Relaxed structures from a DFT study of cyclo[CH(SiH3)CHCHCHCH] adsorbed on Si-terminated NiSi2(111)

They can include metastable forms and reference structures, such as a clean host or a free molecule. Learned potentials proposed many of the starting structures, and made any amorphous part.

A slab (C5H8Ni36Si73), relaxed in rev-vdW-DF2 with the first 54 atoms held:
122
Lattice="11.5344 0 0 -5.7672 9.9891 0 0 0 30" pbc="T T F"
Si 0 2.22 6
Si 3.845 2.22 6
Si 7.69 2.22 6
Si -1.922 5.55 6
Si 1.922 5.55 6
Si 5.767 5.55 6
Si -3.845 8.879 6
Si 0 8.879 6
Si 3.845 8.879 6
Ni 1.922 1.11 6.785
Ni 5.767 1.11 6.785
Ni 9.612 1.11 6.785
Ni 0 4.44 6.785
Ni 3.845 4.44 6.785
Ni 7.69 4.44 6.785
Ni -1.922 7.769 6.785
Ni 1.922 7.769 6.785
Ni 5.767 7.769 6.785
Si 0 0 7.57
Si 3.845 0 7.57
Si 7.69 0 7.57
Si -1.922 3.33 7.57
Si 1.922 3.33 7.57
Si 5.767 3.33 7.57
Si -3.845 6.659 7.57
Si 0 6.659 7.57
Si 3.845 6.659 7.57
Si 1.922 1.11 9.139
Si 5.767 1.11 9.139
Si 9.612 1.11 9.139
Si 0 4.44 9.139
Si 3.845 4.44 9.139
Si 7.69 4.44 9.139
Si -1.922 7.769 9.139
Si 1.922 7.769 9.139
Si 5.767 7.769 9.139
Ni 0 0 9.924
Ni 3.845 0 9.924
Ni 7.69 0 9.924
Ni -1.922 3.33 9.924
Ni 1.922 3.33 9.924
Ni 5.767 3.33 9.924
Ni -3.845 6.659 9.924
Ni 0 6.659 9.924
Ni 3.845 6.659 9.924
Si 0 2.22 10.709
Si 3.845 2.22 10.709
Si 7.69 2.22 10.709
Si -1.922 5.55 10.709
Si 1.922 5.55 10.709
Si 5.767 5.55 10.709
Si -3.845 8.879 10.709
Si 0 8.879 10.709
Si 3.845 8.879 10.709
Si -1.889 3.309 12.279
Si 1.966 3.309 12.269
Si 5.789 3.309 12.269
Si -3.812 6.642 12.278
Si 0.03 6.641 12.278
Si 3.876 6.64 12.271
Si -5.727 9.967 12.279
Si -1.891 9.965 12.276
Si 1.947 9.967 12.278
Ni 0.06 2.205 13.046
Ni 7.7 2.205 13.046
Ni 3.88 2.188 13.081
Ni -1.889 5.526 13.058
Ni 1.962 5.527 13.056
Ni 5.795 5.528 13.056
Ni -3.807 8.859 13.067
Ni 0.031 8.859 13.067
Ni 3.879 8.851 13.057
Si 9.648 1.097 13.745
Si 7.72 4.42 13.85
Si 1.958 7.747 13.849
Si 5.805 7.749 13.848
Si 1.959 1.079 13.886
Si 5.806 1.079 13.884
Si 0.042 4.419 13.851
Si 3.881 4.41 13.853
Si -1.886 7.746 13.865
Si 0.077 2.19 15.449
Si 7.724 2.19 15.448
Si -1.867 5.52 15.442
Si 1.982 5.515 15.432
Si 5.817 5.515 15.431
Si 3.899 2.149 15.467
Si -3.791 8.842 15.476
Si 0.057 8.843 15.476
Si 3.901 8.865 15.465
Ni 9.667 1.123 15.967
Ni 1.982 7.737 16.144
Ni 5.819 7.737 16.143
Ni 1.961 1.053 16.208
Ni 5.837 1.054 16.205
Ni 0.07 4.422 16.161
Ni 3.9 4.372 16.158
Ni 7.731 4.423 16.159
Ni -1.867 7.727 16.172
Si -1.869 3.278 16.836
Si 3.899 6.601 16.83
Si 1.965 3.28 16.891
Si 5.833 3.28 16.891
Si -3.806 6.636 16.892
Si 0.069 6.636 16.893
Si -1.869 9.95 16.924
Si 2.077 9.979 16.991
Si 5.719 9.978 16.996
H 3.891 8.246 18.443
C 8.433 0.051 18.92
C 10.884 0.05 18.924
C 3.891 9.117 19.126
C 8.98 1.383 19.294
C 10.337 1.383 19.296
H -0.57 2.253 19.496
H 8.353 2.254 19.493
H -5.516 9.745 19.489
H 1.762 9.748 19.482
Si 3.884 8.321 20.849
H 2.663 7.471 20.98
H 5.104 7.469 20.991
H 3.88 9.366 21.913

A slab (C5H8Ni36Si73), relaxed in rev-vdW-DF2 with the first 54 atoms held:
122
Lattice="11.5344 0 0 -5.7672 9.9891 0 0 0 30" pbc="T T F"
Si 0 2.22 6
Si 3.845 2.22 6
Si 7.69 2.22 6
Si -1.922 5.55 6
Si 1.922 5.55 6
Si 5.767 5.55 6
Si -3.845 8.879 6
Si 0 8.879 6
Si 3.845 8.879 6
Ni 1.922 1.11 6.785
Ni 5.767 1.11 6.785
Ni 9.612 1.11 6.785
Ni 0 4.44 6.785
Ni 3.845 4.44 6.785
Ni 7.69 4.44 6.785
Ni -1.922 7.769 6.785
Ni 1.922 7.769 6.785
Ni 5.767 7.769 6.785
Si 0 0 7.57
Si 3.845 0 7.57
Si 7.69 0 7.57
Si -1.922 3.33 7.57
Si 1.922 3.33 7.57
Si 5.767 3.33 7.57
Si -3.845 6.659 7.57
Si 0 6.659 7.57
Si 3.845 6.659 7.57
Si 1.922 1.11 9.139
Si 5.767 1.11 9.139
Si 9.612 1.11 9.139
Si 0 4.44 9.139
Si 3.845 4.44 9.139
Si 7.69 4.44 9.139
Si -1.922 7.769 9.139
Si 1.922 7.769 9.139
Si 5.767 7.769 9.139
Ni 0 0 9.924
Ni 3.845 0 9.924
Ni 7.69 0 9.924
Ni -1.922 3.33 9.924
Ni 1.922 3.33 9.924
Ni 5.767 3.33 9.924
Ni -3.845 6.659 9.924
Ni 0 6.659 9.924
Ni 3.845 6.659 9.924
Si 0 2.22 10.709
Si 3.845 2.22 10.709
Si 7.69 2.22 10.709
Si -1.922 5.55 10.709
Si 1.922 5.55 10.709
Si 5.767 5.55 10.709
Si -3.845 8.879 10.709
Si 0 8.879 10.709
Si 3.845 8.879 10.709
Si -1.891 3.312 12.278
Si 1.965 3.303 12.27
Si 5.801 3.312 12.275
Si -3.813 6.639 12.278
Si 0.035 6.641 12.28
Si 3.881 6.635 12.279
Si -5.737 9.969 12.272
Si -1.89 9.981 12.27
Si 1.952 9.976 12.278
Ni 0.043 2.195 13.047
Ni -3.81 8.869 13.047
Ni 3.89 2.204 13.091
Ni 7.721 2.202 13.062
Ni -1.886 5.531 13.058
Ni 1.966 5.509 13.052
Ni 5.801 5.524 13.062
Ni 0.022 8.874 13.051
Ni 3.88 8.859 13.065
Si 9.65 1.093 13.833
Si 0.041 4.409 13.843
Si 1.948 7.741 13.772
Si 5.808 7.745 13.831
Si -1.892 7.756 13.842
Si 1.965 1.091 13.863
Si 5.816 1.089 13.893
Si 3.89 4.425 13.893
Si 7.725 4.417 13.858
Si 0.066 2.184 15.424
Si -1.87 5.513 15.437
Si -3.784 8.857 15.423
Si 3.933 2.206 15.48
Si 7.75 2.188 15.469
Si 1.986 5.5 15.454
Si 5.828 5.518 15.468
Si 3.887 8.838 15.475
Si 0.047 8.86 15.454
Ni 1.942 7.715 16.012
Ni 9.676 1.082 16.116
Ni 0.052 4.383 16.148
Ni -1.887 7.743 16.146
Ni 5.833 7.739 16.114
Ni 2.003 1.09 16.175
Ni 5.858 1.072 16.215
Ni 3.916 4.439 16.217
Ni 7.753 4.41 16.165
Si 0.045 6.621 16.825
Si -5.715 9.954 16.846
Si -1.865 3.281 16.883
Si 1.986 3.317 16.894
Si 5.833 3.302 16.926
Si -3.803 6.637 16.881
Si -1.846 9.953 16.895
Si 3.867 6.721 17.003
Si 2.043 9.878 17.003
H 1.42 7.413 18.631
C 3.619 7.27 18.932
C 2.392 9.391 18.933
C 2.224 7.878 19.231
C 4.517 8.423 19.243
C 3.838 9.595 19.244
H 10.045 0.585 19.431
H 5.585 8.316 19.43
H 7.479 0.056 19.505
H 3.849 6.355 19.504
Si 1.717 7.584 21.035
H 1.605 6.113 21.272
H 0.389 8.226 21.273
H 2.719 8.161 21.979
